Relaxed crystal structures

SnAs3 (R-3m), relaxed in r2SCAN:
{"group": "R-3m", "cell": {"a": 7.815, "c": 11.076}, "sites": [["Sn", "6c", 0, 0, 0.2415], ["As", "18h", 0.1579, 0.8421, 0.5548]]}

SnSbTe2 (R-3m), no spin, relaxed in r2SCAN:
{"group": "R-3m", "cell": {"a": 4.194, "c": 52.065}, "sites": [["Sb", "6c", 0, 0, 0.3182], ["Te", "6c", 0, 0, 0.0667], ["Sn", "6c", 0, 0, 0.4341], ["Te", "6c", 0, 0, 0.1997]]}
